Relaxed structures from a DFT study of SiH2(NHtBu)2 adsorbed on fluorinated β-Ga2O3(010), with 2.9 terminal F and 8.7 bridging F per nm²

They can include metastable forms and reference structures, such as a clean host or a free molecule. Learned potentials proposed many of the starting structures, and made any amorphous part.

A slab (C8F48Ga72H22N2O84Si), relaxed in r2SCAN+rVV10 with the first 72 atoms held:
237
Lattice="14.7104 0 0 -4.4115 14.0154 0 0 0 34" pbc="T T F"
F 13.488 1.44 5
F 4.675 3.244 5.003
F 2.211 6.112 5
F 8.108 7.915 5.003
F 5.643 10.784 5
F -3.169 12.587 5.003
F 7.36 0.002 5.186
F 10.793 4.674 5.186
F -0.485 9.345 5.186
F 9.076 2.338 5.371
F -2.201 7.009 5.371
F 1.232 11.681 5.371
Ga 7.438 1.64 6.223
Ga 10.717 3.036 6.223
Ga 10.871 6.312 6.223
Ga -0.56 7.708 6.223
Ga -0.407 10.984 6.223
Ga 2.873 12.38 6.223
O 5.654 1.234 6.608
F 10.861 1.157 6.645
F 0.913 1.261 6.573
Ga 13.829 2.127 6.566
Ga 4.328 2.552 6.566
F 2.534 3.415 6.571
O 12.501 3.443 6.608
F 7.294 3.521 6.646
F -0.417 5.828 6.645
F 4.346 5.933 6.573
O 9.086 5.906 6.608
Ga 2.551 6.799 6.566
Ga 7.761 7.224 6.566
O 1.223 8.115 6.608
F 5.967 8.087 6.571
F 10.727 8.192 6.646
F 3.016 10.5 6.645
O -2.191 10.578 6.608
F 7.779 10.605 6.573
Ga 5.984 11.471 6.566
Ga -3.517 11.896 6.566
O 4.656 12.787 6.608
F 9.4 12.759 6.571
F -0.55 12.864 6.646
O 8.216 1.153 7.832
O 9.938 3.523 7.832
O 11.649 5.825 7.832
O -1.339 8.194 7.832
O 0.372 10.496 7.832
O 2.094 12.866 7.832
Ga 9.756 0.036 7.893
O 3.457 1.29 7.922
O -0.012 3.388 7.92
Ga 8.399 4.641 7.893
Ga 13.189 4.707 7.893
O 6.89 5.962 7.922
O 3.421 8.059 7.92
Ga -2.879 9.313 7.893
Ga 1.912 9.379 7.893
O 10.323 10.633 7.922
O 6.854 12.731 7.92
Ga 0.554 13.985 7.893
Ga 1.768 0.598 8.054
O 13.315 1.168 8.084
O 4.841 3.509 8.086
Ga 1.677 4.079 8.053
Ga 5.201 5.27 8.054
O 2.037 5.84 8.084
O 8.274 8.181 8.086
Ga 5.11 8.751 8.053
Ga 8.634 9.941 8.054
O 5.47 10.512 8.084
O -3.004 12.853 8.086
Ga 8.543 13.423 8.053
Ga 7.355 1.831 9.322
Ga 10.791 2.85 9.318
Ga 10.783 6.504 9.309
Ga -0.476 7.517 9.319
Ga -0.472 11.171 9.329
Ga 2.945 12.188 9.32
O 10.552 1.036 9.363
O 7.593 3.647 9.384
O -0.717 5.701 9.376
O 11.039 8.315 9.373
O 2.708 10.374 9.377
O -0.234 12.987 9.382
O 5.62 1.161 9.474
O 12.527 3.525 9.466
O 9.048 5.824 9.467
O 1.261 8.188 9.473
O -2.209 10.49 9.465
O 4.685 12.869 9.464
O 0.95 1.195 9.583
Ga -0.689 2.191 9.555
Ga 4.126 2.504 9.57
O 2.469 3.478 9.599
O 4.406 5.869 9.611
Ga 2.754 6.846 9.576
Ga 7.562 7.157 9.558
O 5.927 8.155 9.585
O 7.824 10.542 9.585
Ga 6.177 11.528 9.554
Ga -3.7 11.829 9.554
O 9.361 12.814 9.579
O 11.562 5.811 10.838
Ga 9.767 0.15 10.867
O 8.13 1.163 10.872
O 9.998 3.533 10.851
Ga 8.359 4.532 10.905
Ga -1.504 4.823 10.889
O -1.235 8.189 10.87
Ga -2.87 9.192 10.884
Ga 1.936 9.481 10.9
O 0.292 10.485 10.871
O 2.193 12.889 10.859
Ga 0.536 13.878 10.905
O 3.455 1.191 10.985
O -0.028 3.485 10.992
O 6.882 5.867 11.009
O 3.424 8.154 10.994
O 10.341 10.526 10.976
O 6.857 12.829 10.971
Ga 1.725 0.51 11.117
O 13.228 1.302 11.058
O 4.863 3.395 11.091
O 2.007 5.964 11.102
O 8.367 8.036 11.067
Ga 5.152 8.835 11.123
Ga 8.601 9.853 11.116
O 5.393 10.655 11.074
O -2.91 12.704 11.07
Ga 8.598 13.501 11.115
Ga 1.719 4.155 11.165
Ga 5.13 5.204 11.203
O 10.529 1.164 12.314
Ga 7.302 1.741 12.405
Ga 10.821 2.931 12.365
O 7.672 3.503 12.431
O -0.829 5.837 12.394
Ga 10.745 6.425 12.354
Ga -0.42 7.59 12.407
O 11.118 8.178 12.356
O 2.639 10.522 12.371
Ga -0.508 11.095 12.409
Ga 3.012 12.277 12.381
O -0.132 12.85 12.402
O 5.623 1.06 12.515
Ga -0.692 2.274 12.544
O 12.49 3.627 12.51
O 9.076 5.702 12.505
O 1.257 8.299 12.537
O -2.194 10.381 12.522
Ga 6.218 11.653 12.528
Ga 10.995 11.7 12.535
O 4.702 12.981 12.504
O 0.837 1.133 12.602
Ga 4.07 2.404 12.591
Ga 2.769 6.946 12.627
Ga 7.563 7.073 12.557
O 6.04 8.223 12.618
O 7.764 10.553 12.597
O 9.446 12.809 12.596
O 2.49 3.461 12.683
O 4.359 5.897 12.748
F 5.108 3.536 13.728
Ga 10.03 0.212 13.823
O 3.406 1.093 13.84
F 12.938 1.158 13.781
F 1.661 5.848 13.774
F 8.675 8.18 13.784
O 10.332 10.457 13.848
F 5.087 10.609 13.825
F -2.598 12.773 13.814
F 8.291 1.115 13.858
O -0.092 3.518 13.858
F 9.951 3.551 13.891
Ga 8.224 4.485 13.911
Ga -1.383 4.855 13.882
F 11.543 5.746 13.861
O 6.946 5.827 13.868
F -1.292 8.246 13.893
O 3.464 8.259 13.863
Ga 11.64 9.127 13.873
Ga 2.131 9.556 13.888
F 0.331 10.415 13.898
O 6.887 12.889 13.861
F 2.195 12.993 13.857
Ga 0.383 13.87 13.897
Ga 1.625 0.611 14.198
Ga 5.252 8.77 14.208
Ga 8.55 10.085 14.214
Ga 8.684 13.297 14.213
Ga 1.645 3.856 14.319
Ga 5.176 5.469 14.386
F 6.99 9.548 15.083
F 10.263 13.883 15.075
F 6.261 1.837 15.235
H 9.626 5.976 15.214
F 10.551 1.098 15.28
F 1.463 2.057 15.296
F 8.634 11.709 15.28
F 5.459 7.438 15.389
F 11.268 8.42 15.435
F 2.473 10.301 15.438
F -1.203 5.414 15.526
F 0.164 13.206 15.503
F 2.686 4.343 15.623
H 4.972 5.036 15.829
H 3.482 12.958 15.759
N 7.867 3.942 15.857
H 7.024 4.528 15.939
H 10.603 3.667 16.012
H 8.171 6.625 16.023
C 9.095 6.065 16.172
H 5.19 12.997 16.312
H 9.25 1.394 16.495
Si 7.154 2.358 16.468
C 4.144 12.912 16.626
C 8.855 4.702 16.805
H 9.769 6.656 16.793
N 8.353 1.323 16.97
C 10.171 3.956 16.967
H 4.014 11.924 17.07
H 1.65 13.85 17.278
H 6.16 2.736 17.477
H 10.878 4.625 17.459
C 8.206 0 17.629
H 10.057 3.068 17.585
H 7.21 5.389 18.061
C 2.36 13.837 18.11
C 8.17 4.875 18.157
H 10.201 0.119 18.467
H 2.255 12.869 18.6
H 8.013 3.917 18.654
H 6.499 0.594 18.833
H 8.812 5.479 18.799
C 4.765 13.968 18.809
H 4.724 12.995 19.301
H 8.928 0.724 19.54

A slab (F48Ga72O84), relaxed in r2SCAN+rVV10 with the first 72 atoms held:
204
Lattice="14.7104 0 0 -4.4115 14.0154 0 0 0 27" pbc="T T F"
F 13.488 1.44 5
F 4.675 3.244 5.003
F 2.211 6.112 5
F 8.108 7.915 5.003
F 5.643 10.784 5
F -3.169 12.587 5.003
F 7.36 0.002 5.186
F 10.793 4.674 5.186
F -0.485 9.345 5.186
F 9.076 2.338 5.371
F -2.201 7.009 5.371
F 1.232 11.681 5.371
Ga 7.438 1.64 6.223
Ga 10.717 3.036 6.223
Ga 10.871 6.312 6.223
Ga -0.56 7.708 6.223
Ga -0.407 10.984 6.223
Ga 2.873 12.38 6.223
O 5.654 1.234 6.608
F 10.861 1.157 6.645
F 0.913 1.261 6.573
Ga 13.829 2.127 6.566
Ga 4.328 2.552 6.566
F 2.534 3.415 6.571
O 12.501 3.443 6.608
F 7.294 3.521 6.646
F -0.417 5.828 6.645
F 4.346 5.933 6.573
O 9.086 5.906 6.608
Ga 2.551 6.799 6.566
Ga 7.761 7.224 6.566
O 1.223 8.115 6.608
F 5.967 8.087 6.571
F 10.727 8.192 6.646
F 3.016 10.5 6.645
O -2.191 10.578 6.608
F 7.779 10.605 6.573
Ga 5.984 11.471 6.566
Ga -3.517 11.896 6.566
O 4.656 12.787 6.608
F 9.4 12.759 6.571
F -0.55 12.864 6.646
O 8.216 1.153 7.832
O 9.938 3.523 7.832
O 11.649 5.825 7.832
O -1.339 8.194 7.832
O 0.372 10.496 7.832
O 2.094 12.866 7.832
Ga 9.756 0.036 7.893
O 3.457 1.29 7.922
O -0.012 3.388 7.92
Ga 8.399 4.641 7.893
Ga 13.189 4.707 7.893
O 6.89 5.962 7.922
O 3.421 8.059 7.92
Ga -2.879 9.313 7.893
Ga 1.912 9.379 7.893
O 10.323 10.633 7.922
O 6.854 12.731 7.92
Ga 0.554 13.985 7.893
Ga 1.768 0.598 8.054
O 13.315 1.168 8.084
O 4.841 3.509 8.086
Ga 1.677 4.079 8.053
Ga 5.201 5.27 8.054
O 2.037 5.84 8.084
O 8.274 8.181 8.086
Ga 5.11 8.751 8.053
Ga 8.634 9.941 8.054
O 5.47 10.512 8.084
O -3.004 12.853 8.086
Ga 8.543 13.423 8.053
Ga 7.362 1.827 9.329
Ga 10.805 2.859 9.316
Ga 10.8 6.51 9.325
Ga -0.492 7.525 9.328
Ga -0.492 11.17 9.32
Ga 2.954 12.18 9.307
O 10.559 1.041 9.357
O 7.611 3.64 9.382
O -0.726 5.71 9.372
O 11.034 8.326 9.379
O 2.707 10.371 9.374
O -0.261 12.989 9.368
O 5.627 1.151 9.469
O 12.538 3.525 9.465
O 9.062 5.822 9.471
O 1.249 8.196 9.469
O -2.234 10.514 9.476
O 4.691 12.865 9.451
O 0.974 1.208 9.587
Ga -0.685 2.179 9.563
Ga 4.141 2.494 9.564
O 2.5 3.482 9.587
O 4.394 5.867 9.591
Ga 2.742 6.853 9.561
Ga 7.574 7.158 9.561
O 5.923 8.139 9.582
O 7.822 10.535 9.588
Ga 6.19 11.525 9.555
Ga -3.731 11.85 9.578
O 9.33 12.835 9.621
Ga 9.776 0.142 10.83
O 2.169 12.886 10.826
O 8.135 1.145 10.878
O 10.038 3.525 10.864
Ga 8.397 4.52 10.897
Ga -1.494 4.829 10.894
O 11.562 5.818 10.862
O -1.256 8.226 10.861
Ga -2.905 9.226 10.904
Ga 1.91 9.486 10.887
O 0.275 10.501 10.866
Ga 0.527 13.863 10.877
O 3.484 1.188 10.998
O -0.003 3.494 10.971
O 6.907 5.848 10.995
O 3.413 8.155 10.978
O 10.308 10.556 11.001
O 6.851 12.829 11.006
Ga 1.729 0.53 11.137
O 13.259 1.304 11.073
O 4.941 3.364 11.081
Ga 1.732 4.159 11.133
Ga 5.162 5.184 11.131
O 1.969 5.976 11.079
O 8.347 8.036 11.083
Ga 5.153 8.818 11.123
Ga 8.59 9.852 11.132
O 5.392 10.634 11.055
O -2.994 12.74 11.112
Ga 8.605 13.506 11.219
O 10.483 1.177 12.339
Ga 7.357 1.74 12.431
Ga 10.885 2.941 12.386
O 7.726 3.488 12.4
O -0.79 5.867 12.359
Ga 10.771 6.421 12.404
Ga -0.449 7.627 12.398
O 11.105 8.183 12.366
O 2.623 10.502 12.356
Ga -0.553 11.099 12.402
Ga 2.926 12.259 12.363
O -0.114 12.847 12.379
O 4.62 12.951 12.413
O 12.551 3.661 12.498
O 9.081 5.72 12.548
O 1.247 8.3 12.525
O -2.235 10.413 12.527
Ga 6.176 11.597 12.541
O 5.68 1.061 12.579
O 0.917 1.234 12.619
Ga -0.647 2.311 12.562
Ga 4.143 2.387 12.574
O 2.614 3.517 12.622
O 4.316 5.868 12.618
Ga 2.765 6.975 12.555
Ga 7.552 7.046 12.567
O 6.003 8.151 12.615
O 7.721 10.518 12.618
Ga 10.931 11.777 12.633
O 9.36 12.882 12.799
Ga 9.886 0.088 13.678
F 12.933 1.272 13.709
F 5.249 3.501 13.811
O 0.042 3.598 13.828
F 1.67 5.881 13.814
O 3.44 8.237 13.844
F 8.644 8.168 13.816
F 5.054 10.524 13.766
F -2.58 12.845 13.774
O 3.466 1.12 13.852
F 10.028 3.55 13.888
Ga 8.23 4.488 13.895
Ga -1.281 4.905 13.881
F 11.617 5.744 13.883
O 6.882 5.778 13.858
F -1.294 8.295 13.88
Ga 11.616 9.15 13.884
Ga 2.111 9.55 13.881
F 0.326 10.436 13.873
O 10.291 10.454 13.855
O 6.738 12.87 13.903
F 2.205 12.975 13.883
Ga 0.371 13.818 13.898
F 8.334 1.081 13.996
Ga 1.682 0.749 14.246
Ga 1.824 4.01 14.228
Ga 5.09 5.383 14.231
Ga 5.221 8.639 14.228
Ga 8.499 10.042 14.235
Ga 8.568 13.423 14.483
F 0.184 0.148 15.121
F 3.477 4.719 15.081
F 6.81 9.307 15.07
F 1.821 2.438 15.27
F 5.153 7.005 15.268
F 8.482 11.565 15.282
F 7.93 3.745 15.446
F -0.937 5.624 15.431
F 11.265 8.41 15.424
F 2.468 10.268 15.43
F 0.09 13.138 15.474
F 12.313 0.116 15.944

The free adsorbate (C8H22N2Si), relaxed in r2SCAN+rVV10:
33
C8H22N2Si
Si 1.073 -0.076 -0.952
H 2.234 -0.25 -0.047
H 1.594 0.323 -2.294
C -0.348 -3.861 -0.908
C -0.462 -2.439 -0.358
C 0.196 -2.366 1.017
C -1.941 -2.052 -0.24
N 0.237 -1.53 -1.277
H -0.861 -4.572 -0.259
H -0.802 -3.926 -1.901
H 0.7 -4.153 -0.991
H 0.138 -1.353 1.423
H -0.313 -3.037 1.712
H 1.246 -2.657 0.959
H -2.483 -2.749 0.405
H -2.417 -2.057 -1.223
H -2.035 -1.05 0.184
H 0.063 -1.745 -2.247
C 1.659 2.368 1.055
C 0.295 2.381 0.372
C 0.28 3.452 -0.725
C -0.787 2.693 1.406
N 0.013 1.055 -0.197
H 1.708 1.584 1.812
H 2.465 2.199 0.337
H 1.839 3.33 1.538
H 1.041 3.238 -1.478
H -0.692 3.475 -1.223
H 0.472 4.445 -0.312
H -0.775 1.949 2.204
H -1.777 2.678 0.941
H -0.637 3.682 1.845
H -0.926 1.022 -0.576

A slab (F48Ga72O84), relaxed in r2SCAN+rVV10 with the first 72 atoms held:
204
Lattice="14.7104 0 0 -4.4115 14.0154 0 0 0 27" pbc="T T F"
F 13.488 1.44 5
F 4.675 3.244 5.003
F 2.211 6.112 5
F 8.108 7.915 5.003
F 5.643 10.784 5
F -3.169 12.587 5.003
F 7.36 0.002 5.186
F 10.793 4.674 5.186
F -0.485 9.345 5.186
F 9.076 2.338 5.371
F -2.201 7.009 5.371
F 1.232 11.681 5.371
Ga 7.438 1.64 6.223
Ga 10.717 3.036 6.223
Ga 10.871 6.312 6.223
Ga -0.56 7.708 6.223
Ga -0.407 10.984 6.223
Ga 2.873 12.38 6.223
O 5.654 1.234 6.608
F 10.861 1.157 6.645
F 0.913 1.261 6.573
Ga 13.829 2.127 6.566
Ga 4.328 2.552 6.566
F 2.534 3.415 6.571
O 12.501 3.443 6.608
F 7.294 3.521 6.646
F -0.417 5.828 6.645
F 4.346 5.933 6.573
O 9.086 5.906 6.608
Ga 2.551 6.799 6.566
Ga 7.761 7.224 6.566
O 1.223 8.115 6.608
F 5.967 8.087 6.571
F 10.727 8.192 6.646
F 3.016 10.5 6.645
O -2.191 10.578 6.608
F 7.779 10.605 6.573
Ga 5.984 11.471 6.566
Ga -3.517 11.896 6.566
O 4.656 12.787 6.608
F 9.4 12.759 6.571
F -0.55 12.864 6.646
O 8.216 1.153 7.832
O 9.938 3.523 7.832
O 11.649 5.825 7.832
O -1.339 8.194 7.832
O 0.372 10.496 7.832
O 2.094 12.866 7.832
Ga 9.756 0.036 7.893
O 3.457 1.29 7.922
O -0.012 3.388 7.92
Ga 8.399 4.641 7.893
Ga 13.189 4.707 7.893
O 6.89 5.962 7.922
O 3.421 8.059 7.92
Ga -2.879 9.313 7.893
Ga 1.912 9.379 7.893
O 10.323 10.633 7.922
O 6.854 12.731 7.92
Ga 0.554 13.985 7.893
Ga 1.768 0.598 8.054
O 13.315 1.168 8.084
O 4.841 3.509 8.086
Ga 1.677 4.079 8.053
Ga 5.201 5.27 8.054
O 2.037 5.84 8.084
O 8.274 8.181 8.086
Ga 5.11 8.751 8.053
Ga 8.634 9.941 8.054
O 5.47 10.512 8.084
O -3.004 12.853 8.086
Ga 8.543 13.423 8.053
Ga 7.361 1.827 9.324
Ga 10.793 2.85 9.324
Ga 10.795 6.498 9.324
Ga -0.484 7.522 9.323
Ga -0.483 11.17 9.324
Ga 2.949 12.193 9.323
O 10.552 1.035 9.374
O 7.603 3.642 9.375
O -0.725 5.706 9.374
O 11.036 8.313 9.375
O 2.708 10.378 9.374
O -0.241 12.985 9.374
O 5.623 1.151 9.47
O 12.532 3.525 9.47
O 9.056 5.823 9.47
O 1.255 8.196 9.47
O -2.221 10.495 9.47
O 4.687 12.868 9.47
O 0.957 1.199 9.589
Ga 14.02 2.186 9.562
Ga 4.135 2.49 9.561
O 2.487 3.478 9.588
O 4.39 5.87 9.589
Ga 2.742 6.857 9.562
Ga 7.568 7.162 9.561
O 5.92 8.15 9.588
O 7.823 10.542 9.589
Ga 6.175 11.53 9.561
Ga -3.709 11.834 9.562
O 9.353 12.822 9.588
Ga 9.774 0.155 10.893
O 8.126 1.142 10.866
O 10.029 3.534 10.866
Ga 8.382 4.522 10.893
Ga -1.503 4.826 10.893
O 11.559 5.814 10.866
O -1.248 8.206 10.866
Ga 11.815 9.194 10.893
Ga 1.93 9.498 10.893
O 0.282 10.486 10.866
O 2.185 12.878 10.866
Ga 0.537 13.865 10.893
O 3.46 1.189 10.985
O -0.015 3.487 10.984
O 6.893 5.861 10.985
O 3.418 8.159 10.984
O 10.326 10.533 10.985
O 6.851 12.831 10.984
Ga 1.722 0.514 11.132
O 13.242 1.306 11.08
O 4.912 3.371 11.08
Ga 1.723 4.162 11.132
Ga 5.154 5.186 11.132
O 1.965 5.977 11.08
O 8.345 8.043 11.08
Ga 5.156 8.834 11.132
Ga 8.588 9.858 11.131
O 5.398 10.649 11.08
O -2.932 12.715 11.08
Ga 8.589 13.506 11.131
O 10.479 1.174 12.368
Ga 7.316 1.743 12.402
Ga 10.84 2.934 12.402
O 7.677 3.503 12.369
O -0.798 5.845 12.367
Ga 10.749 6.415 12.402
Ga -0.437 7.606 12.402
O 11.11 8.175 12.369
O 2.635 10.517 12.368
Ga -0.528 11.087 12.402
Ga 2.996 12.277 12.402
O -0.168 12.847 12.369
O 5.627 1.052 12.534
O 12.529 3.625 12.533
O 9.06 5.724 12.534
O 1.252 8.296 12.534
O -2.217 10.396 12.534
O 4.684 12.968 12.533
O 0.867 1.188 12.623
Ga -0.672 2.305 12.562
Ga 4.117 2.372 12.561
O 2.577 3.489 12.623
O 4.3 5.859 12.623
Ga 2.761 6.977 12.562
Ga 7.55 7.043 12.561
O 6.011 8.16 12.623
O 7.733 10.531 12.623
Ga 6.193 11.649 12.561
Ga 10.983 11.715 12.562
O 9.443 12.832 12.623
O 3.429 1.107 13.846
F 12.934 1.184 13.808
F 5.221 3.493 13.808
O 0.016 3.569 13.847
O 6.862 5.779 13.846
F 1.657 5.856 13.809
O 3.449 8.242 13.847
F 8.654 8.165 13.808
F 5.09 10.528 13.808
O 10.296 10.451 13.846
F -2.623 12.837 13.809
O 6.882 12.913 13.846
Ga 9.967 0.214 13.887
F 8.173 1.078 13.882
F 9.984 3.599 13.881
Ga 8.189 4.463 13.887
Ga -1.309 4.887 13.886
F 11.607 5.75 13.882
F -1.294 8.27 13.881
Ga 11.622 9.135 13.887
Ga 2.123 9.558 13.887
F 0.329 10.422 13.882
F 2.139 12.941 13.881
Ga 0.345 13.807 13.887
Ga 1.645 0.701 14.231
Ga 1.8 3.977 14.232
Ga 5.078 5.372 14.231
Ga 5.233 8.648 14.231
Ga 8.512 10.044 14.231
Ga 8.666 13.32 14.231
F 0.006 0.003 15.084
F 3.439 4.675 15.084
F 6.872 9.346 15.083
F 1.723 2.338 15.269
F 5.156 7.01 15.269
F 8.589 11.682 15.268
F 10.314 0.91 15.448
F -0.958 5.586 15.445
F 11.277 8.44 15.448
F 2.468 10.253 15.448
F 7.847 3.771 15.45
F 0.005 13.117 15.452
